Relaxed crystal structures

MgAl2TiN4 (P-3m1), relaxed in r2SCAN:
{"group": "P-3m1", "cell": {"a": 3.035, "c": 10.226}, "sites": [["Ti", "1a", 0, 0, 0], ["Mg", "1b", 0, 0, 0.5], ["N", "2d", "1/3", "2/3", 0.1057], ["Al", "2d", "1/3", "2/3", 0.2804], ["N", "2d", "1/3", "2/3", 0.6372]]}

BeAlON (P-3m1), relaxed in r2SCAN:
{"group": "P-3m1", "cell": {"a": 2.805, "c": 9.058}, "sites": [["Al", "1a", 0, 0, 0], ["Al", "1b", 0, 0, 0.5], ["O", "2d", "1/3", "2/3", 0.1085], ["Be", "2d", "1/3", "2/3", 0.2873], ["N", "2d", "1/3", "2/3", 0.6322]]}

LiBe2AlO4 (P-3m1), relaxed in r2SCAN:
{"group": "P-3m1", "cell": {"a": 2.746, "c": 9.145}, "sites": [["Al", "1a", 0, 0, 0], ["Li", "1b", 0, 0, 0.5], ["O", "2d", "1/3", "2/3", 0.1091], ["Be", "2d", "1/3", "2/3", 0.2873], ["O", "2d", "1/3", "2/3", 0.6508]]}

NaBe2AlO4 (P-3m1), relaxed in r2SCAN:
{"group": "P-3m1", "cell": {"a": 2.78, "c": 9.742}, "sites": [["Al", "1a", 0, 0, 0], ["Na", "1b", 0, 0, 0.5], ["O", "2d", "1/3", "2/3", 0.1016], ["Be", "2d", "1/3", "2/3", 0.2687], ["O", "2d", "1/3", "2/3", 0.6736]]}

MgBe2Al2C3 (P-3m1), relaxed in r2SCAN:
{"group": "P-3m1", "cell": {"a": 3.153, "c": 9.094}, "sites": [["Mg", "1a", 0, 0, 0], ["C", "1b", 0, 0, 0.5], ["C", "2d", "1/3", "2/3", 0.1711], ["Al", "2d", "1/3", "2/3", 0.3881], ["Be", "2d", "1/3", "2/3", 0.8164]]}

Be4AlC2N (P-3m1), relaxed in r2SCAN:
{"group": "P-3m1", "cell": {"a": 2.96, "c": 8.001}, "sites": [["Al", "1a", 0, 0, 0], ["N", "1b", 0, 0, 0.5], ["C", "2d", "1/3", "2/3", 0.1678], ["Be", "2d", "1/3", "2/3", 0.403], ["Be", "2d", "1/3", "2/3", 0.8001]]}

ScBe4C2N (P-3m1), relaxed in r2SCAN:
{"group": "P-3m1", "cell": {"a": 3.037, "c": 8.387}, "sites": [["Sc", "1a", 0, 0, 0], ["N", "1b", 0, 0, 0.5], ["C", "2d", "1/3", "2/3", 0.1845], ["Be", "2d", "1/3", "2/3", 0.4076], ["Be", "2d", "1/3", "2/3", 0.7822]]}

LiAl3O2N2 (P-3m1), relaxed in r2SCAN:
{"group": "P-3m1", "cell": {"a": 2.994, "c": 9.887}, "sites": [["Al", "1a", 0, 0, 0], ["Li", "1b", 0, 0, 0.5], ["O", "2d", "1/3", "2/3", 0.0953], ["Al", "2d", "1/3", "2/3", 0.2876], ["N", "2d", "1/3", "2/3", 0.6559]]}
